Relaxed point defects in BiTe6Al3 (P-31m)

Each is one defect in a periodic cell, named by the atoms that it adds and removes. Nearby atoms may have rearranged, and its site needn't be the most stable one. Unless it was free, the lattice is the bulk crystal's, which may come from another functional.

One interstitial Bi atom (Al18Bi7Te36, charge +4, atomic moments summing to 0.6 μB), relaxed in r2SCAN+rVV10:
61
Lattice="10.9856 6.3425 0 0 12.685 0 0 0 14.3037" pbc="T T T"
Bi 7.193 4.177 0.01
Bi 0.036 8.33 0.005
Bi 3.761 10.524 0.008
Te 2.608 4.505 1.658
Te 5.748 6.349 1.703
Te 2.645 8.18 1.678
Te 6.26 10.831 1.687
Te 9.429 12.724 1.683
Te 6.291 14.512 1.681
Te 9.766 8.468 1.843
Te 2.453 12.697 1.837
Te 9.749 16.894 1.826
Al 2.449 4.236 4.208
Al 6.12 6.354 4.241
Al 2.438 8.501 4.215
Al 6.077 10.524 4.233
Al 9.837 12.711 4.226
Al 6.087 14.873 4.223
Al 9.772 8.484 4.407
Al 2.456 12.708 4.401
Al 9.778 16.944 4.393
Te 4.875 4.255 5.4
Te 1.254 6.363 5.381
Te 4.872 8.455 5.405
Te 8.53 10.634 5.386
Te 4.937 12.703 5.38
Te 8.538 14.795 5.383
Te 1.251 2.17 5.458
Te 8.519 6.366 5.473
Te 1.247 10.568 5.469
Te 9.737 8.463 8.831
Te 2.467 12.663 8.827
Te 9.734 16.857 8.842
Te 2.447 4.236 8.92
Te 6.047 6.323 8.921
Te 2.457 8.394 8.914
Te 6.114 10.572 8.899
Te 9.731 12.665 8.926
Te 6.11 14.773 8.905
Al 1.207 2.084 9.904
Al 8.53 6.32 9.896
Al 1.214 10.544 9.89
Al 4.897 4.155 10.083
Al 1.149 6.319 10.08
Al 4.909 8.503 10.071
Al 8.547 10.528 10.091
Al 4.865 12.673 10.064
Al 8.535 14.792 10.096
Te 1.235 2.143 12.471
Te 8.523 6.326 12.461
Te 1.229 10.556 12.455
Te 4.689 4.513 12.624
Te 1.556 6.31 12.622
Te 4.731 8.196 12.616
Te 8.339 10.847 12.628
Te 5.235 12.68 12.603
Te 8.378 14.523 12.647
Bi -0.001 0 14.288
Bi 7.231 8.502 14.3
Bi 10.948 10.705 14.302
Bi 3.786 14.846 14.298

One interstitial Bi atom (Al18Bi7Te36, charge +2, atomic moments summing to 0.5 μB), relaxed in r2SCAN+rVV10:
61
Lattice="10.9856 6.3425 0 0 12.685 0 0 0 14.3037" pbc="T T T"
Bi 3.755 10.522 0.006
Bi 10.916 10.664 0.044
Bi 3.752 14.803 0.047
Te 2.54 4.426 1.711
Te 5.797 6.353 1.684
Te 2.631 8.182 1.679
Te 6.26 10.837 1.716
Te 9.44 12.747 1.676
Te 6.297 14.54 1.661
Te 9.758 16.879 1.828
Te 9.74 8.445 1.894
Te 2.435 12.661 1.891
Al 2.443 4.229 4.237
Al 6.159 6.374 4.199
Al 2.448 8.513 4.195
Al 9.84 12.722 4.213
Al 6.095 14.879 4.199
Al 6.097 10.56 4.256
Al 9.801 16.974 4.386
Al 9.798 8.543 4.459
Al 2.49 12.754 4.458
Te 4.902 4.274 5.374
Te 1.257 6.38 5.379
Te 4.892 8.464 5.391
Te 4.981 12.738 5.44
Te 8.55 14.818 5.364
Te 8.538 6.385 5.482
Te 1.268 10.575 5.479
Te 8.538 10.688 5.452
Te 1.268 2.194 5.558
Te 9.719 16.833 8.744
Te 9.718 8.453 8.823
Te 2.449 12.643 8.82
Te 2.435 4.211 8.938
Te 6.004 6.29 8.863
Te 2.448 8.339 8.851
Te 6.094 10.564 8.913
Te 9.729 12.648 8.923
Te 6.085 14.755 8.928
Al 8.496 6.274 9.843
Al 1.188 10.485 9.842
Al 1.184 2.054 9.915
Al 4.889 8.467 10.048
Al 4.89 4.148 10.104
Al 1.146 6.306 10.09
Al 8.538 10.515 10.108
Al 4.827 12.655 10.103
Al 8.543 14.799 10.066
Te 8.547 6.368 12.41
Te 1.245 10.583 12.407
Te 1.227 2.151 12.473
Te 4.686 4.488 12.642
Te 1.544 6.283 12.627
Te 4.724 8.191 12.588
Te 8.354 10.847 12.623
Te 5.187 12.676 12.619
Te 8.445 14.602 12.592
Bi 7.231 4.225 14.256
Bi 10.984 6.344 14.299
Bi 0.068 8.365 14.26
Bi 7.229 8.507 14.298

Al in place of one Te atom (Al19Bi6Te35, charge +1), loosely relaxed in r2SCAN+rVV10:
60
Lattice="10.9856 6.3425 0 0 12.685 0 0 0 14.3037" pbc="T T T"
Bi 0.063 4.242 0.014
Bi 3.408 10.88 0.048
Te 6.134 10.809 1.606
Te 9.457 12.669 1.629
Te 6.251 14.539 1.627
Te 2.607 4.368 1.734
Te 5.886 6.353 1.691
Te 10.202 8.103 1.708
Te 2.653 8.312 1.722
Al 1.391 12.634 1.737
Te 10.193 17.165 1.748
Al 6.039 10.545 4.124
Al 6.043 14.846 4.133
Al 6.19 6.355 4.206
Al 9.87 8.477 4.249
Al 2.265 12.699 4.17
Al 9.829 12.679 4.153
Al 2.439 4.208 4.262
Al 2.432 8.503 4.251
Al 9.857 16.877 4.298
Te 4.804 12.698 5.234
Te 8.526 10.576 5.263
Te 8.523 14.773 5.291
Te 4.918 4.256 5.379
Te 8.617 6.346 5.38
Te 1.226 6.353 5.384
Te 4.911 8.449 5.38
Te 1.236 2.169 5.527
Te 1.24 10.533 5.541
Te 9.776 8.419 8.892
Te 2.458 12.648 8.904
Te 9.756 12.656 8.906
Te 9.779 16.887 8.893
Te 2.507 4.23 8.965
Te 6.084 6.315 8.998
Te 2.514 8.381 8.972
Te 6.112 10.539 8.971
Te 6.11 14.777 8.968
Al 1.252 2.117 10.034
Al 1.257 10.492 10.046
Al 1.169 6.307 10.091
Al 8.536 6.307 10.077
Al 8.587 10.504 10.097
Al 4.848 12.658 10.105
Al 8.584 14.805 10.099
Al 4.93 4.171 10.197
Al 4.94 8.461 10.214
Te 1.071 1.886 12.549
Te 1.569 6.287 12.61
Te 8.809 6.339 12.597
Te 0.957 10.785 12.551
Te 8.439 10.816 12.608
Te 5.212 12.652 12.636
Te 8.45 14.559 12.617
Te 4.695 4.467 12.761
Te 4.678 8.28 12.76
Bi 7.317 4.239 14.248
Bi 7.276 8.471 14.212
Bi 3.584 14.633 14.25
Bi 0.092 8.37 14.299

Al in place of one Te atom (Al19Bi6Te35, charge +3), relaxed in r2SCAN+rVV10:
60
Lattice="10.9856 6.3425 0 0 12.685 0 0 0 14.3037" pbc="T T T"
Bi 0.08 8.389 0.139
Bi 10.884 10.638 0.11
Te 2.534 4.485 1.675
Te 5.883 6.246 1.748
Te 2.688 8.196 1.705
Te 9.345 12.758 1.707
Te 9.923 17.127 1.72
Te 9.959 8.207 1.765
Te 6.224 10.655 1.769
Te 2.289 12.638 1.751
Te 6.079 14.573 1.846
Al 4.726 12.554 2.956
Al 6.367 15.512 4.146
Al 2.393 4.254 4.194
Al 2.417 8.545 4.205
Al 9.785 12.752 4.212
Al 6.177 6.472 4.258
Al 9.751 8.561 4.274
Al 6.141 10.424 4.282
Al 2.408 12.715 4.324
Al 9.799 17.007 4.255
Te 1.208 6.403 5.378
Te 1.242 2.172 5.451
Te 4.815 4.409 5.494
Te 8.578 6.426 5.462
Te 4.834 8.502 5.497
Te 1.246 10.613 5.477
Te 8.533 10.675 5.463
Te 8.571 14.899 5.453
Te 6.124 14.749 8.934
Te 2.442 4.216 8.975
Te 6.101 6.31 9
Te 2.451 8.38 8.952
Te 9.778 8.415 8.989
Te 6.111 10.572 8.95
Te 9.755 12.645 8.965
Te 2.459 12.665 8.953
Te 9.797 16.894 8.978
Al 1.258 2.111 10.12
Al 4.898 4.135 10.095
Al 8.526 6.304 10.102
Al 4.898 8.483 10.09
Al 1.288 10.497 10.087
Al 8.556 10.513 10.147
Al 4.865 12.667 10.13
Al 8.571 14.79 10.115
Al 1.165 6.307 10.172
Te 4.748 4.489 12.633
Te 4.782 8.103 12.625
Te 1.06 10.745 12.62
Te 8.489 14.487 12.643
Te 0.957 1.896 12.655
Te 8.963 6.225 12.677
Te 1.516 6.268 12.689
Te 8.308 10.751 12.67
Te 5.169 12.704 12.66
Bi 3.513 2.194 14.109
Bi 3.646 10.445 14.057
Bi 7.402 16.846 14.143
Bi 7.416 8.274 14.241

Al in place of one Te atom (Al19Bi6Te35, charge -1), relaxed in r2SCAN+rVV10:
60
Lattice="10.9856 6.3425 0 0 12.685 0 0 0 14.3037" pbc="T T T"
Bi 10.908 10.651 0.017
Bi 3.178 1.862 0.262
Bi 3.383 10.705 0.322
Te 5.831 6.322 1.634
Te 6.029 14.523 1.648
Te 2.513 4.456 1.75
Te 2.584 8.138 1.745
Te 10.059 8.178 1.694
Te 6.15 10.757 1.675
Al 1.654 12.573 1.689
Te 9.37 12.765 1.664
Te 10.204 17.274 1.698
Al 6.175 6.351 4.146
Al 2.334 12.674 4.123
Al 6.036 14.844 4.145
Al 9.833 8.523 4.214
Al 6.059 10.558 4.186
Al 9.807 12.703 4.172
Al 9.88 16.91 4.224
Al 2.395 4.206 4.266
Al 2.401 8.492 4.254
Te 8.603 6.36 5.33
Te 8.538 10.602 5.334
Te 4.825 12.704 5.299
Te 8.53 14.832 5.283
Te 4.898 4.271 5.363
Te 1.198 6.353 5.422
Te 4.9 8.434 5.365
Te 1.216 2.145 5.496
Te 1.231 10.534 5.529
Te 6.249 6.314 8.813
Te 2.585 4.247 8.949
Te 2.579 8.401 8.949
Te 9.867 8.443 8.921
Te 6.197 10.594 8.927
Te 9.86 12.662 8.947
Te 6.199 14.728 8.929
Te 9.883 16.895 8.92
Te 2.528 12.664 8.953
Al 1.356 2.149 10.087
Al 5.082 4.211 10.086
Al 1.289 6.325 10.128
Al 8.608 6.32 10.066
Al 5.082 8.425 10.083
Al 1.364 10.495 10.114
Al 8.636 10.519 10.106
Al 8.643 14.814 10.081
Al 4.911 12.655 10.228
Te 0.908 1.935 12.568
Te 4.651 4.279 12.568
Te 8.764 6.253 12.599
Te 4.738 8.32 12.561
Te 1.025 10.819 12.606
Te 8.342 10.836 12.607
Te 8.44 14.516 12.592
Te 1.605 6.312 12.659
Te 5.024 12.69 12.739
Bi 7.13 4.147 14.13
Bi 7.235 8.422 14.173
Bi 0.04 8.441 14.271

Al in place of one Te atom (Al19Bi6Te35, charge -3), loosely relaxed in r2SCAN+rVV10:
60
Lattice="10.9856 6.3425 0 0 12.685 0 0 0 14.3037" pbc="T T T"
Bi 7.279 4.217 0.027
Bi 7.309 8.473 0.03
Bi 10.958 10.565 0.002
Bi 3.68 10.636 0.096
Bi 3.708 14.738 0.095
Te 5.804 6.366 1.65
Te 9.896 17.151 1.643
Te 2.551 4.434 1.671
Te 2.589 8.222 1.674
Te 9.927 8.209 1.662
Te 6.207 10.761 1.733
Te 9.475 12.71 1.659
Te 6.248 14.598 1.725
Te 2.193 12.703 1.764
Al 2.438 4.169 4.219
Al 6.103 6.375 4.196
Al 2.415 8.501 4.22
Al 9.797 8.593 4.201
Al 9.76 12.694 4.211
Al 9.78 16.852 4.185
Al 5.748 11.017 4.328
Al 3.1 12.679 4.262
Al 5.795 14.43 4.326
Te 1.262 2.06 5.271
Te 4.895 4.246 5.296
Te 1.217 6.329 5.321
Te 8.573 6.375 5.277
Te 4.866 8.478 5.301
Te 1.228 10.602 5.28
Te 8.464 10.62 5.28
Te 8.514 14.804 5.285
Al 4.912 12.733 6.038
Te 2.455 4.224 8.898
Te 6.094 6.323 8.889
Te 2.451 8.426 8.911
Te 9.771 8.427 8.879
Te 6.119 10.538 8.89
Te 2.387 12.661 8.881
Te 9.752 12.668 8.902
Te 6.12 14.778 8.88
Te 9.766 16.916 8.889
Al 4.819 12.658 10.035
Al 1.235 2.136 10.087
Al 4.92 4.174 10.097
Al 1.179 6.322 10.087
Al 8.497 6.332 10.091
Al 4.915 8.464 10.106
Al 1.225 10.512 10.103
Al 8.569 10.506 10.09
Al 8.565 14.833 10.084
Te 5.143 12.666 12.547
Te 1.114 1.906 12.59
Te 4.713 4.437 12.593
Te 1.505 6.314 12.591
Te 8.792 6.331 12.591
Te 4.744 8.252 12.607
Te 1.074 10.813 12.598
Te 8.381 10.817 12.589
Te 8.425 14.588 12.589
Bi 0.023 8.46 14.298

Al in place of one Te atom (Al19Bi6Te35, charge +2, atomic moments summing to 0.4 μB), relaxed in r2SCAN+rVV10:
60
Lattice="10.9856 6.3425 0 0 12.685 0 0 0 14.3037" pbc="T T T"
Bi 0.102 8.404 0.105
Bi 10.892 10.627 0.104
Te 2.529 4.437 1.689
Te 5.893 6.193 1.733
Te 2.681 8.168 1.72
Te 10.007 8.173 1.74
Te 6.282 10.566 1.694
Te 9.362 12.763 1.683
Te 9.933 17.118 1.706
Te 2.388 12.561 1.849
Te 6.079 14.505 1.852
Al 4.771 12.518 3.112
Al 6.325 15.54 4.112
Al 2.333 4.308 4.213
Al 6.132 6.493 4.243
Al 2.413 8.624 4.21
Al 9.697 8.602 4.232
Al 9.755 12.779 4.199
Al 9.797 17.032 4.244
Al 6.089 10.56 4.26
Al 2.471 12.886 4.474
Te 1.177 6.483 5.366
Te 8.544 6.451 5.424
Te 8.512 10.696 5.416
Te 8.533 14.931 5.425
Te 1.109 2.292 5.476
Te 4.78 4.425 5.481
Te 4.839 8.537 5.45
Te 1.224 10.685 5.465
Te 2.46 8.385 8.947
Te 6.113 10.576 8.948
Te 6.12 14.751 8.936
Te 2.451 4.218 8.982
Te 6.096 6.298 8.991
Te 9.776 8.396 8.98
Te 9.762 12.631 8.95
Te 2.46 12.666 8.951
Te 9.806 16.881 8.95
Al 1.255 2.111 10.117
Al 4.902 4.135 10.122
Al 8.524 6.277 10.096
Al 4.908 8.481 10.094
Al 1.286 10.493 10.097
Al 8.564 10.498 10.137
Al 4.863 12.668 10.139
Al 8.579 14.785 10.096
Al 1.169 6.314 10.165
Te 0.938 1.88 12.644
Te 8.956 6.168 12.65
Te 4.811 8.076 12.618
Te 1.121 10.753 12.625
Te 8.515 14.459 12.617
Te 4.736 4.415 12.661
Te 1.527 6.261 12.679
Te 8.319 10.721 12.656
Te 5.172 12.676 12.668
Bi 3.715 10.398 14.123
Bi 7.411 16.808 14.132
Bi 3.483 2.09 14.164
Bi 7.44 8.263 14.28

Te in place of one Bi atom (Al42Bi13Te85, charge +1), relaxed in r2SCAN+rVV10:
140
Lattice="-7.3237 0 14.3037 -10.9856 -6.3425 -14.3037 -3.6619 -19.0276 0" pbc="T T T"
Te -12.082 -17.124 -12.609
Te -12.488 -12.669 -12.626
Te -12.071 -8.157 -12.613
Al -15.88 -23.211 -10.133
Al -12.238 -21.162 -10.137
Al -12.23 -16.853 -10.097
Al -12.154 -12.676 -10.11
Al -12.22 -8.482 -10.106
Al -8.488 -6.351 -10.103
Te -13.43 -23.255 -8.964
Te -13.43 -19.024 -8.958
Te -9.775 -16.921 -8.926
Te -13.434 -14.769 -8.919
Te -9.75 -12.679 -8.922
Te -13.429 -10.574 -8.937
Te -9.771 -8.439 -8.918
Te -13.407 -6.321 -8.947
Te -15.853 -23.275 -5.393
Te -12.2 -21.126 -5.378
Te -15.882 -19.03 -5.386
Te -8.561 -19.03 -5.384
Te -12.196 -16.928 -5.383
Te -15.862 -14.788 -5.36
Te -12.214 -12.689 -5.367
Te -15.861 -10.582 -5.366
Te -8.536 -10.588 -5.396
Te -12.202 -8.438 -5.37
Te -8.554 -6.344 -5.383
Te -4.876 -4.236 -5.388
Te -8.511 -14.787 -5.345
Al -17.049 -21.19 -4.21
Al -9.744 -21.183 -4.201
Al -13.473 -19.029 -4.202
Al -17.069 -16.886 -4.198
Al -9.743 -16.884 -4.202
Al -13.4 -14.845 -4.193
Al -6.067 -14.829 -4.162
Al -17.138 -12.682 -4.187
Al -9.801 -12.682 -4.195
Al -13.402 -10.535 -4.195
Al -6.084 -10.522 -4.216
Al -9.736 -8.499 -4.21
Al -13.467 -6.333 -4.196
Al -6.147 -6.335 -4.201
Al -9.74 -4.193 -4.205
Te -17.209 -20.926 -1.698
Te -9.903 -20.899 -1.687
Te -13.138 -19.01 -1.688
Te -5.837 -19.017 -1.687
Te -17.276 -17.175 -1.689
Te -9.916 -17.159 -1.687
Te -13.585 -14.575 -1.677
Te -16.807 -12.655 -1.671
Te -9.449 -12.701 -1.683
Te -13.551 -10.829 -1.68
Te -6.235 -10.79 -1.706
Te -17.212 -8.17 -1.684
Te -9.904 -8.225 -1.696
Te -13.13 -6.342 -1.68
Te -5.81 -6.327 -1.688
Te -9.906 -4.48 -1.693
Te -2.576 -4.475 -1.697
Te -6.208 -14.53 -1.622
Bi -18.29 -23.273 -0.003
Bi -14.624 -21.14 -0.012
Bi -14.679 -16.93 0.005
Bi -7.358 -16.928 0.008
Bi -18.291 -14.784 0.014
Bi -11 -14.797 0.007
Te -3.658 -14.785 0
Bi -10.971 -10.582 0.002
Bi -18.317 -10.538 0.003
Bi -3.671 -10.535 -0.006
Bi -14.631 -8.474 0.01
Bi -7.322 -8.438 -0.013
Bi -7.329 -4.226 -0.001
Bi -3.659 -2.123 -0.012
Te -19.42 -20.863 1.631
Te -4.696 -17.129 1.632
Te -5.185 -12.735 1.622
Te -12.063 -20.892 1.695
Te -16.194 -19.067 1.683
Te -8.842 -19.042 1.682
Te -12.091 -17.156 1.681
Te -15.719 -14.553 1.693
Te -8.43 -14.575 1.703
Te -12.494 -12.686 1.687
Te -15.736 -10.813 1.69
Te -8.365 -10.824 1.686
Te -12.047 -8.22 1.686
Te -4.739 -8.198 1.686
Te -16.13 -6.357 1.689
Te -8.832 -6.348 1.686
Te -12.063 -4.469 1.681
Te -4.742 -4.462 1.689
Al -12.229 -21.172 4.206
Al -15.834 -19.025 4.193
Al -8.504 -19.023 4.197
Al -12.241 -16.867 4.198
Al -15.889 -14.83 4.206
Al -8.581 -14.839 4.214
Al -12.161 -12.687 4.201
Al -4.846 -12.697 4.163
Al -15.889 -10.527 4.205
Al -8.568 -10.535 4.196
Al -12.22 -8.496 4.201
Al -4.897 -8.487 4.201
Al -8.496 -6.345 4.198
Al -12.233 -4.189 4.198
Al -4.904 -4.18 4.201
Te -6.102 -10.599 5.348
Te -17.121 -21.126 5.358
Te -13.425 -19.02 5.374
Te -9.785 -16.932 5.379
Te -13.436 -14.782 5.387
Te -6.104 -14.792 5.354
Te -9.752 -12.681 5.386
Te -13.431 -10.584 5.377
Te -9.764 -8.447 5.381
Te -13.406 -6.343 5.38
Te -6.084 -6.338 5.376
Te -9.776 -4.241 5.369
Te -6.109 -2.092 5.385
Te -8.565 -19.01 8.948
Te -8.543 -10.601 8.941
Te -12.194 -8.436 8.922
Te -8.557 -6.346 8.928
Te -8.535 -2.094 8.927
Te -12.202 -16.913 8.952
Te -8.542 -14.792 8.958
Te -12.204 -12.692 8.954
Al -13.482 -19.03 10.105
Al -9.757 -16.874 10.133
Al -9.801 -12.693 10.135
Al -9.744 -8.497 10.101
Al -9.747 -4.188 10.095
Al -6.082 -2.147 10.109
Te -9.895 -8.21 12.619
Te -9.952 -17.133 12.668
Te -9.463 -12.715 12.674
